Relaxed structures from a DFT study of interstitial H in amorphous In-Zn oxide (In:Zn = 1:3)

They can include metastable forms and reference structures, such as a clean host or a free molecule. Learned potentials proposed many of the starting structures, and made any amorphous part.

A periodic cell (HIn18O81Zn54, charge +1), relaxed in r2SCAN:
154
Lattice="12.3486 0 0 0 12.3486 0 0 0 12.3486" pbc="T T T"
O 7.305 10.88 0.12
O 3.459 5.181 0.191
O 6.046 6.869 0.158
In 12.311 11.608 0.156
In 5.718 1.87 0.268
In 7.092 8.73 0.275
In 11.622 2.308 0.425
O 7.828 1.367 0.529
O 1.01 7.404 0.5
O 4.541 0.036 0.576
O 3.188 2.496 0.57
O 11.437 9.848 0.57
O 0.887 0.976 0.947
O 9.023 8.058 0.926
Zn 4.473 6.485 1.206
O 0.444 3.971 1.349
Zn 12.282 5.878 1.252
O 8.036 5.111 1.531
Zn 4.008 3.943 1.619
O 3.433 8.127 1.575
Zn 9.722 4.095 1.66
Zn 9.916 9.702 1.65
Zn 9.117 1.014 1.998
O 5.719 2.932 2.1
Zn 7.075 11.178 2.076
Zn 1.506 8.229 2.159
O 10.449 2.354 2.281
Zn 8.994 6.715 2.31
O 9.018 11.446 2.292
In 1.67 2.485 2.373
O 6.699 9.176 2.417
Zn 4.024 12.058 2.401
Zn 6.622 4.54 2.666
O 10.336 5.338 3.03
O 5.078 5.942 3.144
O 0.262 6.831 3.122
In 4.783 8.643 3.061
O 5.93 12.216 3.199
O 2.672 0.811 3.33
O 0.959 9.604 3.338
Zn 6.439 1.69 3.435
O 3.213 3.663 3.364
O 11.778 12.248 3.382
O 3.85 10.464 3.495
O 10.03 9.282 3.574
Zn 1.19 11.655 3.76
Zn 11.381 1.693 3.93
H 8.609 2.622 3.896
Zn 10.242 11.268 3.926
O 8.346 1.691 3.954
Zn 8.072 9.006 3.952
In 12.237 5.003 4.099
O 8.228 7.064 4.137
O 0.504 2.976 4.185
In 11.776 8.369 4.387
Zn 3.749 2.114 4.466
O 7.425 4.513 4.501
Zn 6.44 6.353 4.504
Zn 3.587 5.194 4.569
Zn 9.237 5.286 4.732
Zn 5.269 11.105 4.701
Zn 2.441 9.421 4.765
O 3.946 8.092 4.886
O 5.623 2.118 5.143
O 6.723 9.834 5.207
O 1.714 5.241 5.314
O 1.764 11.156 5.565
O 10.775 1.582 5.787
O 10.851 4.869 5.787
O 9.661 11.292 5.768
Zn 8.809 1.389 5.932
Zn 1.493 3.31 5.923
O 0.955 8.503 5.878
O 10.388 7.812 6.031
Zn 5.334 8.684 6.144
In 6.613 3.68 6.241
O 4.599 4.597 6.227
O 2.953 2.066 6.255
O 6.392 6.995 6.306
Zn 5.629 0.758 6.497
Zn 1.544 6.797 6.487
Zn 7.835 10.861 6.49
O 4.572 11.514 6.494
Zn 2.744 0.122 6.568
Zn 8.285 7.599 6.577
Zn 10.213 9.561 6.794
O 8.621 3.159 6.886
O 7.52 0.37 6.978
Zn 0.904 10.219 7.028
Zn 10.977 12.339 6.967
In 10.98 3.172 7.185
Zn 10.695 6.231 7.346
Zn 3.923 3.147 7.611
O 8.4 9.338 7.593
In 4.993 6.154 7.664
O 0.798 3.341 7.779
O 11.47 10.627 7.758
O 8.762 6.29 7.916
O 2.909 6.421 7.9
O 0.171 6.46 7.983
O 4.722 8.699 7.966
O 5.237 1.691 8.147
O 6.438 4.32 8.246
Zn 4.991 10.582 8.248
O 1.663 12.329 8.15
O 11.089 1.346 8.442
Zn 1.581 5.061 8.607
O 1.519 9.342 8.719
In 8.49 4.257 8.817
O 10.589 4.432 8.828
Zn 3.058 8.166 8.823
In 7.109 0.871 9.048
Zn 0.062 8.046 8.954
In 0.724 1.541 9.179
O 6.595 11.141 9.272
O 3.594 3.869 9.421
Zn 7.614 6.93 9.4
Zn 8.153 9.962 9.452
Zn 4.094 1.032 9.56
O 5.706 6.388 9.623
Zn 11.013 10.566 9.719
O 3.954 11.346 9.732
O 8.55 2.194 9.791
In 1.909 11.068 9.874
Zn 5.419 4.312 9.998
Zn 10.181 0.955 10.093
O 9.284 11.488 10.077
O 11.148 8.665 10.195
O 0.02 11.839 10.387
O 2.476 1.397 10.497
O 1.217 5.193 10.544
O 8.464 5.564 10.628
O 8.009 8.412 10.629
O 5.769 0.995 10.72
In 11.418 4.664 10.716
O 3.081 7.942 10.784
O 0.164 2.785 10.86
Zn 5.006 7.606 10.883
In 2.354 3.488 11.225
In 5.532 11.283 11.241
Zn 9.479 7.242 11.383
Zn 8.328 2.839 11.639
O 6.392 3.658 11.552
Zn 2.195 6.467 11.639
O 5.14 9.346 11.835
Zn 11.915 8.26 11.927
O 11.082 6.312 11.999
Zn 8.782 11.996 11.999
O 10.522 0.574 12.103
O 10.062 3.616 12.107
Zn 7.214 5.369 12.113
O 2.067 10.889 12.064
Zn 2.684 0.565 12.338
Zn 3.181 9.306 12.29

A periodic cell (HIn18O81Zn54, charge +1), relaxed in HSE06:
154
Lattice="12.3486 0 0 0 12.3486 0 0 0 12.3486" pbc="T T T"
O 7.298 10.879 0.109
In 12.312 11.603 0.124
O 3.488 5.186 0.206
O 6.05 6.881 0.169
In 5.779 1.848 0.266
In 7.092 8.737 0.265
In 11.623 2.295 0.423
O 7.856 1.357 0.511
O 1.002 7.386 0.509
O 4.54 0.075 0.565
O 3.089 2.516 0.591
O 11.45 9.854 0.571
O 9.008 8.051 0.928
O 0.857 0.951 0.959
Zn 4.486 6.487 1.243
Zn 12.267 5.87 1.253
O 0.409 3.96 1.362
O 8.03 5.08 1.532
Zn 4.009 3.911 1.61
O 3.435 8.136 1.575
Zn 9.732 4.082 1.66
Zn 9.934 9.682 1.655
Zn 9.145 0.99 1.976
O 5.721 2.906 2.083
Zn 7.085 11.18 2.068
Zn 1.503 8.206 2.167
O 10.451 2.339 2.28
Zn 8.966 6.693 2.303
O 9.026 11.43 2.283
In 1.652 2.491 2.369
O 6.69 9.184 2.403
Zn 4.034 12.106 2.399
Zn 6.617 4.52 2.678
O 10.333 5.33 3.031
In 4.771 8.717 3.027
O 5.086 5.899 3.143
O 0.244 6.819 3.14
O 5.938 12.224 3.188
O 2.658 0.827 3.322
O 0.96 9.584 3.348
O 3.202 3.655 3.355
Zn 6.45 1.692 3.452
O 3.843 10.506 3.48
O 11.779 12.249 3.451
O 10.042 9.276 3.581
Zn 1.196 11.649 3.77
Zn 11.379 1.699 3.947
H 8.641 2.6 3.87
Zn 8.069 9 3.941
Zn 10.237 11.259 3.929
O 8.354 1.685 3.952
In 12.226 4.999 4.106
O 8.213 7.064 4.124
O 0.497 2.988 4.181
In 11.78 8.363 4.389
Zn 3.736 2.121 4.466
O 7.421 4.517 4.51
Zn 6.431 6.355 4.507
Zn 3.583 5.169 4.56
Zn 9.235 5.29 4.725
Zn 5.27 11.115 4.693
O 3.979 8.13 4.843
Zn 2.44 9.418 4.764
O 5.621 2.136 5.147
O 6.728 9.846 5.198
O 1.708 5.239 5.308
O 1.774 11.146 5.577
O 10.764 1.609 5.807
O 10.851 4.866 5.79
O 9.656 11.306 5.773
Zn 8.802 1.415 5.938
Zn 1.485 3.311 5.923
O 0.956 8.486 5.871
O 10.391 7.824 6.027
Zn 5.34 8.685 6.136
In 6.611 3.695 6.239
O 4.604 4.603 6.233
O 2.95 2.072 6.254
O 6.383 6.992 6.315
Zn 5.629 0.786 6.511
Zn 1.537 6.781 6.493
Zn 7.834 10.879 6.481
O 4.587 11.538 6.486
Zn 2.744 0.122 6.571
Zn 8.27 7.609 6.615
Zn 10.199 9.576 6.785
O 8.608 3.181 6.888
O 7.517 0.387 6.987
Zn 0.908 10.19 7.018
Zn 10.985 12.347 6.961
In 10.983 3.179 7.201
Zn 10.699 6.243 7.329
Zn 3.927 3.15 7.61
O 8.393 9.353 7.591
In 4.989 6.151 7.663
O 11.483 10.625 7.737
O 0.79 3.345 7.78
O 8.768 6.291 7.931
O 2.916 6.425 7.899
O 0.169 6.46 7.991
O 4.723 8.722 7.953
O 1.69 0.015 8.171
O 5.234 1.7 8.166
O 6.442 4.325 8.241
Zn 4.989 10.599 8.247
O 11.107 1.348 8.443
Zn 1.579 5.068 8.623
O 1.542 9.353 8.72
In 8.489 4.262 8.808
O 10.579 4.415 8.847
Zn 3.078 8.169 8.826
In 7.094 0.876 9.047
Zn 0.094 8.052 8.957
In 0.728 1.554 9.18
O 6.594 11.155 9.279
O 3.586 3.865 9.428
Zn 7.599 6.914 9.417
Zn 8.143 9.962 9.454
Zn 4.092 1.03 9.578
O 5.69 6.388 9.614
Zn 11.033 10.559 9.699
O 3.956 11.35 9.741
O 8.542 2.181 9.774
In 1.914 11.082 9.862
Zn 5.417 4.306 9.991
Zn 10.18 0.945 10.078
O 9.303 11.471 10.071
O 11.181 8.668 10.192
O 0.029 11.837 10.374
O 2.472 1.415 10.501
O 1.216 5.182 10.561
O 8.442 5.545 10.632
O 8.005 8.405 10.63
O 5.779 0.986 10.724
In 11.421 4.651 10.722
O 3.085 7.924 10.786
O 0.161 2.782 10.863
Zn 5.005 7.589 10.906
In 2.345 3.486 11.222
In 5.526 11.285 11.24
Zn 9.461 7.215 11.394
O 6.392 3.642 11.55
Zn 8.345 2.839 11.617
Zn 2.208 6.452 11.665
O 5.144 9.355 11.832
Zn 11.914 8.257 11.932
O 11.079 6.302 11.984
O 2.068 10.892 12.04
Zn 8.785 11.981 11.972
O 10.528 0.567 12.095
O 10.075 3.606 12.105
Zn 7.192 5.357 12.125
Zn 2.667 0.581 12.339
Zn 3.181 9.303 12.269

A periodic cell (HIn18O81Zn54, charge -1), relaxed in r2SCAN:
154
Lattice="12.3486 0 0 0 12.3486 0 0 0 12.3486" pbc="T T T"
Zn 2.719 0.626 0.027
O 3.33 5.247 0.024
O 5.994 6.865 0.149
O 7.329 10.85 0.122
In 12.347 11.593 0.161
In 5.869 1.768 0.298
In 7.051 8.694 0.347
In 11.669 2.294 0.398
O 7.976 1.375 0.458
O 0.959 7.484 0.451
O 11.344 9.871 0.494
O 4.555 0.03 0.555
O 3.159 2.574 0.663
O 0.925 0.964 0.96
O 8.952 7.935 1.07
Zn 12.343 5.91 1.187
Zn 4.412 6.378 1.234
O 0.426 4.024 1.355
O 8.1 5.049 1.512
Zn 4.209 3.866 1.645
H 5.46 4.914 1.573
O 3.385 8.084 1.564
Zn 9.889 9.626 1.648
Zn 9.786 4.058 1.685
Zn 9.074 1.091 2.116
Zn 1.461 8.284 2.118
Zn 7.072 11.129 2.089
O 10.553 2.333 2.215
O 5.814 2.539 2.219
O 9.025 11.437 2.182
In 1.706 2.564 2.371
O 6.584 9.167 2.448
Zn 4.051 12.07 2.395
Zn 6.766 4.186 2.578
Zn 8.932 6.602 2.558
O 0.125 6.835 3.067
In 4.653 8.547 3.173
O 5.905 12.092 3.238
O 2.678 0.835 3.308
O 10.179 5.144 3.275
O 0.896 9.633 3.311
O 3.285 3.695 3.368
O 4.789 6.376 3.408
O 3.761 10.456 3.431
O 11.742 12.273 3.403
Zn 6.677 1.459 3.603
O 9.976 9.313 3.576
Zn 1.179 11.75 3.722
O 8.517 1.576 3.94
Zn 11.345 1.729 3.933
Zn 7.982 9.07 3.935
Zn 10.169 11.313 3.887
In 12.178 5.021 4.106
O 0.516 3.002 4.168
O 8.133 7.179 4.258
Zn 3.818 2.111 4.417
O 7.254 4.516 4.429
In 11.724 8.404 4.364
Zn 6.409 6.331 4.453
Zn 3.552 5.28 4.551
Zn 5.174 11.001 4.71
Zn 2.369 9.544 4.772
Zn 9.198 4.51 4.928
O 3.872 8.373 5.135
O 5.638 2.029 5.162
O 1.69 5.294 5.277
O 6.723 9.884 5.273
O 1.678 11.266 5.56
Zn 8.826 1.465 5.819
O 10.832 1.621 5.836
O 9.687 11.27 5.766
Zn 1.553 3.354 5.869
O 10.958 4.779 5.881
O 0.896 8.552 5.853
O 10.418 7.823 6.026
O 2.969 2.071 6.204
In 6.487 3.666 6.196
Zn 5.423 8.677 6.247
O 4.519 4.563 6.257
O 6.362 6.93 6.326
Zn 1.57 6.866 6.442
Zn 8.323 7.514 6.41
Zn 5.669 0.698 6.535
Zn 7.878 10.885 6.525
O 4.545 11.507 6.511
Zn 2.747 0.157 6.567
O 8.604 3.355 6.611
Zn 10.213 9.553 6.827
Zn 10.973 0.006 6.933
O 7.595 0.431 6.994
Zn 0.889 10.254 7.005
In 11.183 3.146 7.258
Zn 10.712 6.24 7.289
Zn 3.87 3.099 7.634
O 8.407 9.302 7.595
In 4.989 6.113 7.682
O 11.479 10.67 7.747
O 0.934 3.331 7.792
O 8.781 6.316 7.903
O 0.192 6.464 7.92
O 2.917 6.467 7.866
O 4.852 8.695 8.096
O 1.801 0.01 8.228
O 5.233 1.661 8.163
O 6.457 4.257 8.231
Zn 5.015 10.595 8.253
O 11.174 1.334 8.481
Zn 1.616 5.093 8.578
O 1.572 9.362 8.637
In 8.508 4.29 8.716
O 10.598 4.407 8.826
Zn 3.117 8.206 8.777
Zn 0.114 8.05 8.88
In 7.144 0.85 9.059
In 0.798 1.5 9.276
O 6.642 11.12 9.257
O 3.614 3.921 9.399
Zn 7.637 6.947 9.401
Zn 8.197 9.916 9.472
Zn 4.119 1.006 9.592
O 5.725 6.348 9.631
O 8.583 2.231 9.702
Zn 11.053 10.634 9.704
O 3.997 11.335 9.765
In 1.966 10.995 9.899
Zn 5.455 4.28 9.998
Zn 10.172 0.96 10.083
O 11.258 8.751 10.099
O 9.301 11.484 10.089
O 0.116 11.849 10.385
O 1.164 5.27 10.477
O 2.564 1.481 10.568
O 8.404 5.507 10.636
O 5.832 0.957 10.727
In 11.439 4.679 10.704
O 3.074 8.033 10.736
O 8.039 8.378 10.695
O 0.244 2.826 10.876
Zn 4.982 7.579 10.877
In 5.581 11.246 11.24
In 2.405 3.602 11.258
Zn 8.39 2.896 11.569
O 6.413 3.598 11.557
Zn 2.147 6.569 11.558
Zn 9.335 7.072 11.579
O 5.148 9.33 11.84
Zn 11.836 8.276 11.851
O 10.607 0.57 12.027
O 11.068 6.335 11.982
O 10.12 3.63 12.084
O 2.083 10.873 12.087
Zn 8.873 11.964 12.101
Zn 7.128 5.339 12.158
Zn 3.214 9.305 12.338

A periodic cell (HIn18O81Zn54, charge -1), relaxed in HSE06:
154
Lattice="12.3486 0 0 0 12.3486 0 0 0 12.3486" pbc="T T T"
Zn 2.71 0.639 0.031
O 3.327 5.236 0.045
O 5.999 6.874 0.146
O 7.331 10.846 0.116
In 0.003 11.59 0.122
In 5.897 1.754 0.29
In 7.055 8.697 0.339
In 11.666 2.278 0.398
O 4.557 0.047 0.55
O 7.986 1.365 0.45
O 0.951 7.467 0.459
O 11.361 9.88 0.508
O 3.106 2.582 0.674
O 0.903 0.941 0.965
O 8.943 7.934 1.072
Zn 12.334 5.9 1.19
Zn 4.415 6.391 1.232
O 0.402 4.009 1.363
O 8.108 5.035 1.509
Zn 4.198 3.85 1.636
H 5.46 4.915 1.572
O 3.385 8.101 1.556
Zn 9.794 4.04 1.689
Zn 9.899 9.62 1.653
Zn 9.075 1.078 2.121
Zn 1.46 8.277 2.114
Zn 7.072 11.126 2.083
O 10.556 2.311 2.211
O 5.813 2.536 2.192
O 9.024 11.426 2.194
In 1.692 2.569 2.37
O 6.58 9.167 2.436
Zn 4.061 12.09 2.398
Zn 6.762 4.183 2.574
Zn 8.918 6.585 2.564
O 0.102 6.817 3.081
In 4.652 8.563 3.151
O 5.91 12.094 3.237
O 2.671 0.847 3.3
O 10.174 5.124 3.286
O 0.899 9.613 3.321
O 3.274 3.698 3.361
O 4.785 6.397 3.401
O 3.764 10.464 3.412
O 11.748 12.274 3.48
Zn 6.655 1.468 3.605
O 9.993 9.306 3.581
Zn 1.19 11.753 3.739
O 8.497 1.596 3.931
Zn 11.343 1.736 3.948
Zn 7.981 9.066 3.926
Zn 10.173 11.3 3.895
In 12.165 5.015 4.117
O 0.511 3.012 4.164
O 8.128 7.184 4.261
Zn 3.802 2.125 4.418
O 7.236 4.529 4.422
In 11.733 8.393 4.362
Zn 3.546 5.283 4.533
Zn 6.401 6.341 4.463
Zn 5.171 10.99 4.702
Zn 2.376 9.54 4.763
Zn 9.191 4.495 4.931
O 3.905 8.404 5.109
O 5.629 2.053 5.165
O 1.683 5.296 5.268
O 6.73 9.889 5.269
O 1.695 11.252 5.576
Zn 8.811 1.483 5.812
O 0.903 8.53 5.842
O 9.677 11.286 5.774
O 10.811 1.65 5.855
Zn 1.55 3.36 5.867
O 10.963 4.771 5.893
O 10.432 7.837 6.024
O 2.963 2.076 6.202
In 6.479 3.687 6.184
O 4.52 4.574 6.259
O 6.356 6.926 6.341
Zn 5.432 8.678 6.251
Zn 8.32 7.52 6.426
Zn 5.663 0.725 6.538
Zn 1.558 6.845 6.455
Zn 7.87 10.899 6.523
O 4.563 11.521 6.505
Zn 2.752 0.155 6.575
O 8.577 3.375 6.597
Zn 10.2 9.569 6.817
Zn 10.974 0.016 6.927
O 7.583 0.447 6.999
Zn 0.888 10.209 6.985
In 11.198 3.151 7.275
Zn 10.719 6.25 7.272
Zn 3.873 3.102 7.633
O 8.405 9.31 7.593
In 4.984 6.109 7.68
O 11.495 10.67 7.724
O 0.932 3.337 7.793
O 8.791 6.31 7.906
O 0.191 6.462 7.937
O 2.925 6.472 7.867
O 4.857 8.718 8.093
O 5.217 1.664 8.177
O 6.462 4.249 8.223
O 1.865 0.066 8.267
Zn 5.019 10.614 8.257
O 11.199 1.334 8.481
Zn 1.626 5.093 8.6
O 1.593 9.373 8.637
In 8.507 4.29 8.7
O 10.586 4.376 8.848
Zn 3.136 8.209 8.78
Zn 0.147 8.051 8.894
In 7.116 0.868 9.052
In 0.804 1.512 9.292
O 6.648 11.142 9.262
O 3.604 3.926 9.404
Zn 7.636 6.932 9.408
Zn 8.192 9.919 9.474
Zn 4.1 0.989 9.598
O 5.72 6.346 9.613
O 8.57 2.218 9.687
Zn 11.074 10.627 9.683
O 4.003 11.326 9.782
In 1.974 11.008 9.885
Zn 5.456 4.273 9.985
Zn 10.166 0.95 10.062
O 11.291 8.754 10.105
O 9.325 11.463 10.088
O 0.129 11.851 10.364
O 1.159 5.256 10.495
O 2.561 1.506 10.582
O 8.388 5.49 10.636
O 5.831 0.952 10.728
In 11.438 4.663 10.712
O 3.085 8.009 10.737
O 8.036 8.37 10.694
O 0.24 2.824 10.885
Zn 4.997 7.578 10.874
In 5.587 11.252 11.242
In 2.401 3.605 11.266
Zn 8.396 2.89 11.554
O 6.408 3.585 11.554
Zn 2.151 6.559 11.573
Zn 9.319 7.045 11.591
O 5.162 9.339 11.827
Zn 11.829 8.275 11.866
O 10.618 0.564 12.011
O 11.063 6.323 11.972
O 10.127 3.617 12.084
O 2.079 10.869 12.059
Zn 8.877 11.96 12.08
Zn 7.109 5.324 12.169
Zn 3.225 9.306 12.313

A periodic cell (HIn18O81Zn54, charge +1), relaxed in r2SCAN:
154
Lattice="12.3486 0 0 0 12.3486 0 0 0 12.3486" pbc="T T T"
Zn 2.736 0.557 0.001
O 6.015 6.897 0.128
O 7.313 10.913 0.135
O 3.452 5.169 0.25
In 7.048 8.774 0.236
In 0 11.593 0.211
In 5.75 1.887 0.278
In 11.655 2.284 0.436
O 7.884 1.396 0.527
O 1.045 7.374 0.503
O 4.593 0.023 0.555
O 3.321 2.494 0.61
O 11.455 9.837 0.645
O 0.952 0.972 0.948
O 8.976 8.089 0.889
Zn 9.983 4.929 1.196
Zn 4.476 6.502 1.227
O 0.565 3.9 1.307
Zn 0.228 5.791 1.285
O 8.076 5.228 1.52
O 3.435 8.18 1.534
Zn 4.193 3.96 1.684
Zn 9.873 9.723 1.651
O 5.872 2.968 2.092
Zn 1.536 8.278 2.121
Zn 7.057 11.169 2.091
Zn 9.011 1.121 2.152
O 9.011 11.49 2.313
O 10.689 2.143 2.38
In 1.778 2.461 2.373
Zn 8.516 6.93 2.372
O 6.615 9.183 2.401
Zn 4.037 12.011 2.357
H 10.466 3.08 2.689
Zn 7.513 3.85 2.748
O 10.307 4.607 3.139
O 0.105 6.713 3.106
O 4.804 6.265 3.238
In 4.702 8.58 3.152
O 5.884 12.167 3.219
O 2.727 0.783 3.348
O 3.287 3.666 3.382
O 0.959 9.49 3.401
O 11.896 12.09 3.391
Zn 6.387 1.61 3.488
O 3.75 10.45 3.465
O 9.992 9.266 3.556
O 8.26 2.046 3.732
Zn 1.335 11.555 3.763
Zn 10.289 11.226 3.916
Zn 8.001 9.172 3.976
Zn 11.627 1.479 4.08
In 12.214 4.894 4.124
O 0.612 2.895 4.218
O 8.067 7.246 4.167
Zn 6.37 6.308 4.385
In 11.719 8.306 4.374
Zn 3.737 2.113 4.514
O 7.36 4.623 4.533
Zn 3.547 5.258 4.552
Zn 5.136 11.072 4.707
Zn 9.281 4.535 4.92
Zn 2.374 9.36 4.91
O 3.932 8.236 5.075
O 5.6 2.124 5.178
O 6.691 9.951 5.236
O 1.697 5.244 5.327
Zn 8.747 1.592 5.625
O 1.724 11.118 5.639
O 10.734 1.539 5.805
O 9.704 11.199 5.758
O 10.986 4.778 5.883
O 0.838 8.47 5.941
Zn 1.535 3.332 5.97
O 10.362 7.749 6.003
In 6.537 3.727 6.232
Zn 5.448 8.72 6.215
O 2.941 2.037 6.298
O 4.536 4.599 6.286
O 6.351 6.948 6.267
Zn 8.295 7.476 6.379
Zn 5.656 0.731 6.494
Zn 1.459 6.769 6.534
Zn 7.863 10.938 6.505
O 4.541 11.532 6.516
Zn 2.719 0.101 6.616
O 8.684 3.35 6.653
Zn 10.163 9.474 6.817
O 7.601 0.506 6.884
Zn 10.839 12.281 7.015
Zn 0.8 10.216 7.087
In 11.052 3.095 7.248
Zn 10.701 6.213 7.318
O 8.325 9.306 7.54
Zn 3.903 3.136 7.648
In 4.929 6.224 7.633
O 0.843 3.314 7.84
O 8.766 6.293 7.877
O 2.859 6.444 7.927
O 11.372 10.546 7.851
O 4.752 8.693 8.037
O 5.206 1.667 8.137
O 0.135 6.424 8.068
Zn 4.986 10.597 8.248
O 1.645 12.286 8.201
O 6.502 4.173 8.279
O 11.118 1.283 8.467
Zn 1.613 5.042 8.67
In 8.519 4.303 8.796
Zn 3.033 8.203 8.81
O 1.451 9.316 8.775
O 10.599 4.384 8.859
In 7.106 0.968 8.992
Zn 0.035 8.004 9.05
In 0.752 1.514 9.225
O 6.617 11.233 9.189
Zn 7.633 6.978 9.336
Zn 8.134 9.996 9.388
O 3.582 3.889 9.457
Zn 4.101 1.03 9.579
O 5.734 6.35 9.565
O 3.963 11.352 9.744
O 8.604 2.207 9.751
Zn 10.99 10.468 9.817
In 1.922 11.034 9.918
Zn 5.441 4.304 9.973
Zn 10.183 0.885 10.107
O 9.3 11.432 10.152
O 11.072 8.504 10.335
O 0.018 11.737 10.439
O 2.501 1.407 10.536
O 1.214 5.209 10.607
O 8.507 5.637 10.64
O 7.951 8.458 10.578
O 5.802 1.042 10.711
In 11.451 4.643 10.725
Zn 5.045 7.62 10.796
O 3.113 7.959 10.768
O 0.203 2.778 10.879
In 5.594 11.329 11.204
In 2.389 3.494 11.307
Zn 9.49 7.32 11.316
O 6.447 3.677 11.532
Zn 8.362 2.84 11.616
Zn 2.283 6.483 11.624
O 5.172 9.378 11.718
O 10.577 0.567 12.109
O 10.103 3.588 12.12
Zn 7.181 5.403 12.098
Zn 11.873 8.207 12.083
O 2.1 10.886 12.102
Zn 8.822 12.026 12.095
O 11.007 6.16 12.247
Zn 3.263 9.337 12.277

A periodic cell (HIn18O81Zn54, charge +1), relaxed in HSE06:
154
Lattice="12.3486 0 0 0 12.3486 0 0 0 12.3486" pbc="T T T"
Zn 2.722 0.568 0.003
O 6.028 6.905 0.123
O 7.306 10.915 0.124
In 7.052 8.784 0.22
In 0.002 11.588 0.176
In 5.794 1.869 0.276
O 3.478 5.173 0.257
In 11.659 2.266 0.44
O 4.593 0.051 0.549
O 7.901 1.386 0.524
O 1.042 7.366 0.513
O 3.247 2.507 0.622
O 11.476 9.844 0.659
O 8.967 8.1 0.883
O 0.93 0.945 0.962
Zn 9.975 4.891 1.204
Zn 4.488 6.515 1.232
O 0.526 3.893 1.337
Zn 0.21 5.795 1.301
O 8.076 5.225 1.519
O 3.446 8.199 1.52
Zn 4.182 3.932 1.671
Zn 9.887 9.717 1.658
O 5.867 2.946 2.077
Zn 1.551 8.305 2.099
Zn 7.054 11.17 2.08
Zn 9.015 1.113 2.161
O 9.008 11.48 2.317
O 10.694 2.126 2.38
In 1.764 2.468 2.371
Zn 8.495 6.933 2.359
O 6.607 9.188 2.385
Zn 4.046 12.045 2.362
H 10.473 3.057 2.688
Zn 7.489 3.857 2.749
O 10.301 4.57 3.149
O 0.062 6.689 3.126
In 4.7 8.604 3.131
O 4.806 6.288 3.236
O 5.889 12.178 3.214
O 2.722 0.802 3.344
O 3.28 3.673 3.374
O 0.962 9.473 3.404
O 3.752 10.464 3.444
Zn 6.393 1.615 3.51
O 11.901 12.092 3.475
O 10.007 9.265 3.563
O 8.261 2.048 3.737
Zn 1.343 11.559 3.782
Zn 10.286 11.219 3.924
Zn 7.995 9.176 3.964
Zn 11.623 1.494 4.102
In 12.199 4.877 4.127
O 0.614 2.901 4.217
O 8.055 7.26 4.155
Zn 6.368 6.318 4.396
In 11.724 8.294 4.366
Zn 3.728 2.132 4.514
O 7.346 4.627 4.532
Zn 3.54 5.263 4.536
Zn 5.131 11.073 4.696
Zn 9.282 4.488 4.915
Zn 2.375 9.355 4.902
O 3.955 8.264 5.048
O 5.597 2.152 5.186
O 6.692 9.965 5.227
O 1.694 5.247 5.317
Zn 8.746 1.594 5.642
O 1.74 11.105 5.656
O 10.731 1.56 5.828
O 9.69 11.224 5.766
O 10.998 4.764 5.891
O 0.837 8.456 5.927
Zn 1.534 3.34 5.97
O 10.367 7.765 5.995
In 6.541 3.751 6.236
Zn 5.458 8.729 6.205
O 2.941 2.049 6.298
O 4.551 4.62 6.305
O 6.346 6.953 6.281
Zn 8.294 7.483 6.392
Zn 5.645 0.759 6.501
Zn 1.444 6.755 6.536
Zn 7.853 10.954 6.5
O 4.553 11.547 6.507
Zn 2.721 0.104 6.621
O 8.682 3.365 6.636
Zn 10.144 9.495 6.8
O 7.585 0.52 6.895
Zn 10.857 12.287 7.015
Zn 0.801 10.175 7.073
In 11.061 3.1 7.265
Zn 10.703 6.221 7.287
O 8.317 9.315 7.534
Zn 3.914 3.144 7.65
In 4.904 6.26 7.623
O 0.842 3.32 7.843
O 11.383 10.539 7.833
O 8.775 6.282 7.874
O 2.849 6.454 7.928
O 4.742 8.704 8.021
O 0.124 6.426 8.072
O 5.187 1.663 8.155
Zn 4.983 10.611 8.248
O 1.675 12.326 8.224
O 6.537 4.113 8.29
O 11.144 1.287 8.472
Zn 1.6 5.053 8.686
In 8.534 4.301 8.789
Zn 3.036 8.208 8.822
O 1.456 9.321 8.784
O 10.598 4.353 8.889
In 7.085 0.984 8.989
Zn 0.045 8.003 9.059
In 0.761 1.539 9.226
O 6.614 11.249 9.193
Zn 7.631 6.96 9.334
Zn 8.119 9.998 9.388
O 3.581 3.888 9.468
O 5.73 6.338 9.534
Zn 4.092 1.014 9.595
O 8.601 2.182 9.74
Zn 10.997 10.454 9.8
O 3.96 11.343 9.754
In 1.919 11.05 9.903
Zn 5.452 4.291 9.958
Zn 10.185 0.87 10.091
O 9.313 11.412 10.151
O 11.081 8.491 10.346
O 0.02 11.72 10.426
O 2.495 1.419 10.54
O 1.209 5.198 10.623
O 8.503 5.629 10.633
O 7.944 8.448 10.569
O 5.806 1.038 10.715
In 11.453 4.622 10.746
Zn 5.059 7.6 10.799
O 3.129 7.932 10.77
O 0.21 2.775 10.892
In 5.592 11.334 11.202
In 2.391 3.493 11.298
Zn 9.485 7.31 11.312
O 6.454 3.665 11.534
Zn 8.373 2.825 11.597
Zn 2.287 6.47 11.646
O 5.188 9.383 11.695
O 10.589 0.558 12.1
O 10.111 3.565 12.12
Zn 7.181 5.396 12.096
Zn 11.869 8.207 12.098
O 2.102 10.885 12.076
Zn 8.826 12.021 12.078
Zn 3.279 9.34 12.242
O 11.001 6.139 12.254
